Relaxed structures from a DFT study of MoOCl4 adsorbed on Si-terminated tetragonal MoSi2(112) precovered with 12.1 O per nm²

They can include metastable forms and reference structures, such as a clean host or a free molecule. Learned potentials proposed many of the starting structures, and made any amorphous part.

A slab (Cl4Mo25O16Si60, net moment 1.4 μB), relaxed in rev-vdW-DF2 with the first 48 atoms held:
105
Lattice="12.8556 0 0 -3.222 9.6417 0 0 0 27.5" pbc="T T F"
Si 3.178 3.18 6
Si 9.606 3.18 6
Si -0.039 6.394 6
Si 6.389 6.394 6
Si 3.172 9.608 6
Si 9.6 9.608 6
Si 5.609 2.397 6.673
Si 12.036 2.397 6.673
Si 2.392 5.611 6.673
Si 8.82 5.611 6.673
Si -0.825 8.825 6.673
Si 5.603 8.825 6.673
Mo 1.581 1.583 7.321
Mo 8.009 1.583 7.321
Mo 4.793 4.797 7.321
Mo 11.22 4.797 7.321
Mo 1.576 8.011 7.321
Mo 8.004 8.011 7.321
Si 3.982 0.769 7.968
Si 10.41 0.769 7.968
Si 0.765 3.983 7.968
Si 7.193 3.983 7.968
Si 3.977 7.197 7.968
Si 10.404 7.197 7.968
Si 3.196 3.199 8.641
Si 9.624 3.199 8.641
Si -0.02 6.413 8.641
Si 6.407 6.413 8.641
Si 3.191 9.627 8.641
Si 9.619 9.627 8.641
Mo 5.597 2.385 9.289
Mo 12.024 2.385 9.289
Mo 2.38 5.599 9.289
Mo 8.808 5.599 9.289
Mo -0.836 8.813 9.289
Mo 5.591 8.813 9.289
Si 1.57 1.571 9.937
Si 7.997 1.571 9.937
Si 4.781 4.785 9.937
Si 11.209 4.785 9.937
Si 1.564 7.999 9.937
Si 7.992 7.999 9.937
Si 4 0.787 10.609
Si 10.428 0.787 10.609
Si 0.784 4.001 10.609
Si 7.212 4.001 10.609
Si 3.995 7.215 10.609
Si 10.423 7.215 10.609
Mo 3.203 3.195 11.188
Mo 9.614 3.2 11.215
Mo -0.024 6.427 11.189
Mo 6.402 6.412 11.186
Mo 3.186 9.623 11.222
Mo 9.617 9.624 11.208
Si 5.602 2.431 12.006
Si 12.014 2.376 12.031
Si 2.425 5.571 12.002
Si 8.791 5.639 11.992
Si 5.584 8.796 11.987
Si -0.844 8.813 12.13
Si 8.096 1.634 12.523
Si 1.685 1.676 12.521
Si -1.544 4.899 12.499
Si 4.871 4.912 12.528
Si 1.634 8.082 12.514
Si 8.101 8.065 12.566
Mo 0.824 3.982 13.096
Mo 7.199 4.026 13.105
Mo 10.394 0.718 13.184
Mo 4.057 0.8 13.174
Mo 3.95 7.243 13.188
Mo 10.398 7.212 13.172
Si 6.092 0.513 14.484
O 12.248 0.794 14.649
Si 10.047 2.695 14.559
Si 2.2 5.828 14.577
O 9.05 4.021 14.692
O 0.491 5.494 14.703
O 4.031 8.978 14.73
O 3.932 2.625 14.842
O 5.651 7.074 14.796
Si 5.791 8.807 14.786
Si -0.308 9.038 14.825
Si -0.052 2.424 14.914
Si 5.578 3.196 14.958
Si 2.391 3.345 15.042
Si 6.55 5.621 14.987
Si 9.448 5.722 15.019
Si -0.889 6.462 15.017
Si 9.844 8.975 14.971
O 6.32 1.775 15.539
O 11.354 3.021 15.518
O -1.621 9.627 15.612
O 7.975 6.063 15.734
O 0.054 7.68 15.71
O 2.781 4.802 15.764
O 1.238 2.56 15.982
O 5.706 4.525 15.968
O 10.815 5.743 16.023
O 6.051 9.139 16.421
Cl 9 8.536 16.993
Mo 6.76 9.356 18.085
Cl 11.049 1.633 18.539
Cl 8.039 0.34 19.074
Cl 7.155 7.639 19.477

A slab (Cl4Mo25O16Si60, net moment 1.4 μB), relaxed in rev-vdW-DF2 with the first 48 atoms held:
105
Lattice="12.8556 0 0 -3.222 9.6417 0 0 0 27.5" pbc="T T F"
Si 3.178 3.18 6
Si 9.606 3.18 6
Si -0.039 6.394 6
Si 6.389 6.394 6
Si 3.172 9.608 6
Si 9.6 9.608 6
Si 5.609 2.397 6.673
Si 12.036 2.397 6.673
Si 2.392 5.611 6.673
Si 8.82 5.611 6.673
Si -0.825 8.825 6.673
Si 5.603 8.825 6.673
Mo 1.581 1.583 7.321
Mo 8.009 1.583 7.321
Mo 4.793 4.797 7.321
Mo 11.22 4.797 7.321
Mo 1.576 8.011 7.321
Mo 8.004 8.011 7.321
Si 3.982 0.769 7.968
Si 10.41 0.769 7.968
Si 0.765 3.983 7.968
Si 7.193 3.983 7.968
Si 3.977 7.197 7.968
Si 10.404 7.197 7.968
Si 3.196 3.199 8.641
Si 9.624 3.199 8.641
Si -0.02 6.413 8.641
Si 6.407 6.413 8.641
Si 3.191 9.627 8.641
Si 9.619 9.627 8.641
Mo 5.597 2.385 9.289
Mo 12.024 2.385 9.289
Mo 2.38 5.599 9.289
Mo 8.808 5.599 9.289
Mo -0.836 8.813 9.289
Mo 5.591 8.813 9.289
Si 1.57 1.571 9.937
Si 7.997 1.571 9.937
Si 4.781 4.785 9.937
Si 11.209 4.785 9.937
Si 1.564 7.999 9.937
Si 7.992 7.999 9.937
Si 4 0.787 10.609
Si 10.428 0.787 10.609
Si 0.784 4.001 10.609
Si 7.212 4.001 10.609
Si 3.995 7.215 10.609
Si 10.423 7.215 10.609
Mo 3.203 3.195 11.188
Mo 9.614 3.2 11.215
Mo -0.024 6.426 11.189
Mo 6.402 6.412 11.186
Mo 3.186 9.623 11.223
Mo 9.617 9.624 11.208
Si 5.602 2.431 12.006
Si 12.014 2.376 12.032
Si 2.425 5.571 12.002
Si 8.791 5.639 11.992
Si 5.584 8.796 11.987
Si -0.845 8.813 12.13
Si 8.096 1.635 12.524
Si 1.685 1.677 12.521
Si -1.545 4.899 12.499
Si 4.871 4.913 12.528
Si 1.634 8.083 12.513
Si 8.101 8.065 12.566
Mo 0.823 3.982 13.097
Mo 7.198 4.026 13.105
Mo 10.394 0.717 13.185
Mo 4.057 0.8 13.174
Mo 3.95 7.243 13.187
Mo 10.398 7.212 13.171
Si 6.093 0.513 14.482
O 12.247 0.794 14.648
Si 10.046 2.695 14.56
Si 2.199 5.828 14.577
O 9.05 4.021 14.692
O 0.49 5.494 14.704
O 4.03 8.977 14.73
O 3.931 2.625 14.843
O 5.65 7.073 14.795
Si 5.791 8.806 14.786
Si -0.307 9.039 14.826
Si -0.053 2.425 14.914
Si 5.577 3.195 14.958
Si 2.391 3.345 15.042
Si 6.549 5.62 14.987
Si 9.447 5.723 15.019
Si -0.89 6.463 15.018
Si 9.844 8.975 14.971
O 6.32 1.774 15.54
O 11.353 3.02 15.519
O -1.622 9.628 15.611
O 7.973 6.062 15.733
O 0.054 7.681 15.71
O 2.781 4.802 15.764
O 1.236 2.56 15.982
O 5.705 4.524 15.968
O 10.814 5.743 16.023
O 6.051 9.134 16.422
Cl 9.001 8.537 16.993
Mo 6.754 9.334 18.089
Cl 11.017 1.62 18.563
Cl 8.021 0.278 19.08
Cl 7.164 7.61 19.469

A slab (Cl4Mo25O16Si60, net moment 0.8 μB), relaxed in rev-vdW-DF2 with the first 48 atoms held:
105
Lattice="12.8556 0 0 -3.222 9.6417 0 0 0 27.5" pbc="T T F"
Si 3.178 3.18 6
Si 9.606 3.18 6
Si -0.039 6.394 6
Si 6.389 6.394 6
Si 3.172 9.608 6
Si 9.6 9.608 6
Si 5.609 2.397 6.673
Si 12.036 2.397 6.673
Si 2.392 5.611 6.673
Si 8.82 5.611 6.673
Si -0.825 8.825 6.673
Si 5.603 8.825 6.673
Mo 1.581 1.583 7.321
Mo 8.009 1.583 7.321
Mo 4.793 4.797 7.321
Mo 11.22 4.797 7.321
Mo 1.576 8.011 7.321
Mo 8.004 8.011 7.321
Si 3.982 0.769 7.968
Si 10.41 0.769 7.968
Si 0.765 3.983 7.968
Si 7.193 3.983 7.968
Si 3.977 7.197 7.968
Si 10.404 7.197 7.968
Si 3.196 3.199 8.641
Si 9.624 3.199 8.641
Si -0.02 6.413 8.641
Si 6.407 6.413 8.641
Si 3.191 9.627 8.641
Si 9.619 9.627 8.641
Mo 5.597 2.385 9.289
Mo 12.024 2.385 9.289
Mo 2.38 5.599 9.289
Mo 8.808 5.599 9.289
Mo -0.836 8.813 9.289
Mo 5.591 8.813 9.289
Si 1.57 1.571 9.937
Si 7.997 1.571 9.937
Si 4.781 4.785 9.937
Si 11.209 4.785 9.937
Si 1.564 7.999 9.937
Si 7.992 7.999 9.937
Si 4 0.787 10.609
Si 10.428 0.787 10.609
Si 0.784 4.001 10.609
Si 7.212 4.001 10.609
Si 3.995 7.215 10.609
Si 10.423 7.215 10.609
Mo 3.192 3.202 11.187
Mo 9.615 3.182 11.221
Mo -0.013 6.419 11.2
Mo 6.399 6.41 11.181
Mo 3.192 9.619 11.248
Mo 9.612 9.626 11.211
Si 12.028 2.384 12.041
Si 5.548 2.459 11.979
Si 2.435 5.59 11.989
Si 8.78 5.612 12.008
Si 5.616 8.788 11.964
Si -0.813 8.818 12.136
Si 1.68 1.695 12.531
Si -1.543 4.877 12.509
Si 4.883 4.915 12.541
Si 8.107 8.045 12.536
Si 8.128 1.611 12.589
Si 1.633 8.098 12.572
Mo 0.809 4.002 13.094
Mo 7.208 3.993 13.112
Mo 10.417 7.178 13.107
Mo 10.439 0.704 13.205
Mo 4.045 0.831 13.182
Mo 3.962 7.242 13.181
Si 6.322 0.639 14.052
O 12.33 0.773 14.644
Si 10.112 2.677 14.626
O 4.036 8.964 14.64
Si -2.718 9.076 14.559
O 9.129 4.016 14.723
O 0.655 5.633 14.7
Si 5.778 8.786 14.693
O 3.993 2.628 14.801
Si 0.002 2.442 14.944
O 5.684 7.071 14.87
Si 5.647 3.148 14.967
Si 2.442 3.367 14.951
Si 6.62 5.611 15.013
Si 9.52 5.729 15.009
Si 2.326 6.162 14.951
Si -0.808 6.545 14.96
Si 0.002 9.325 15.334
O 6.346 1.626 15.488
O 11.407 2.949 15.62
O 2.879 4.783 15.687
O 8.054 6.106 15.735
O -1.617 9.602 15.653
O 0.05 7.732 15.761
O 1.334 2.567 15.954
O 5.801 4.476 15.986
O 10.908 5.783 15.967
Cl 2.737 7.336 16.83
Cl 5.631 9.557 16.99
Cl 4.025 0.605 17.287
Mo 6.478 0.225 17.509
Cl 6.89 2.34 18.294
O 3.167 9.134 18.991

A slab (Cl4Mo25O16Si60, net moment 1.2 μB), relaxed in rev-vdW-DF2 with the first 48 atoms held:
105
Lattice="12.8556 0 0 -3.222 9.6417 0 0 0 27.5" pbc="T T F"
Si 3.178 3.18 6
Si 9.606 3.18 6
Si -0.039 6.394 6
Si 6.389 6.394 6
Si 3.172 9.608 6
Si 9.6 9.608 6
Si 5.609 2.397 6.673
Si 12.036 2.397 6.673
Si 2.392 5.611 6.673
Si 8.82 5.611 6.673
Si -0.825 8.825 6.673
Si 5.603 8.825 6.673
Mo 1.581 1.583 7.321
Mo 8.009 1.583 7.321
Mo 4.793 4.797 7.321
Mo 11.22 4.797 7.321
Mo 1.576 8.011 7.321
Mo 8.004 8.011 7.321
Si 3.982 0.769 7.968
Si 10.41 0.769 7.968
Si 0.765 3.983 7.968
Si 7.193 3.983 7.968
Si 3.977 7.197 7.968
Si 10.404 7.197 7.968
Si 3.196 3.199 8.641
Si 9.624 3.199 8.641
Si -0.02 6.413 8.641
Si 6.407 6.413 8.641
Si 3.191 9.627 8.641
Si 9.619 9.627 8.641
Mo 5.597 2.385 9.289
Mo 12.024 2.385 9.289
Mo 2.38 5.599 9.289
Mo 8.808 5.599 9.289
Mo -0.836 8.813 9.289
Mo 5.591 8.813 9.289
Si 1.57 1.571 9.937
Si 7.997 1.571 9.937
Si 4.781 4.785 9.937
Si 11.209 4.785 9.937
Si 1.564 7.999 9.937
Si 7.992 7.999 9.937
Si 4 0.787 10.609
Si 10.428 0.787 10.609
Si 0.784 4.001 10.609
Si 7.212 4.001 10.609
Si 3.995 7.215 10.609
Si 10.423 7.215 10.609
Mo 3.205 3.192 11.195
Mo 9.621 3.192 11.201
Mo -0.02 6.426 11.193
Mo 6.392 6.414 11.189
Mo 3.183 9.618 11.197
Mo 9.614 9.629 11.214
Si 5.569 8.822 11.924
Si 12.026 2.398 12.009
Si 2.431 5.578 11.99
Si 8.777 5.607 11.989
Si 5.606 2.36 12.083
Si -0.802 8.807 12.203
Si 1.712 1.678 12.547
Si 8.092 1.654 12.529
Si -1.54 4.874 12.494
Si 4.872 4.903 12.527
Si 8.091 8.055 12.518
Si 1.638 8.127 12.56
Mo 0.823 4.009 13.104
Mo 7.197 4.022 13.112
Mo 10.388 7.173 13.096
Mo 10.419 0.746 13.185
Mo 3.954 7.269 13.193
Mo 4.042 0.786 13.307
Si 5.769 8.755 14.415
Si -2.877 9.047 14.513
O 12.245 0.8 14.585
Si 10.077 2.709 14.606
Si 2.209 5.862 14.567
O 4.1 9.071 14.631
O 9.085 4.035 14.727
O 0.504 5.606 14.675
O 3.961 2.676 14.837
Si -0.028 2.449 14.92
O 5.66 7.097 14.859
Si 5.931 0.325 15.044
Si 5.628 3.199 14.99
Si 2.414 3.38 15.028
Si 6.591 5.643 15.006
Si 9.478 5.747 15.005
Si -0.884 6.587 14.995
Si -0.231 9.364 15.452
O 11.382 2.983 15.588
O 6.288 1.817 15.694
O 8.02 6.141 15.728
O -1.874 9.485 15.716
O 2.776 4.839 15.765
O -0.011 7.753 15.806
O 1.295 2.523 15.958
O 5.75 4.551 15.984
O 10.838 5.812 15.995
O 3.455 0.561 16.891
Cl 2.741 8.8 16.998
Mo 4.204 0.295 18.508
Cl 5.792 1.745 19.147
Cl 0.992 7.992 19.627
Cl 2.551 1.237 19.739
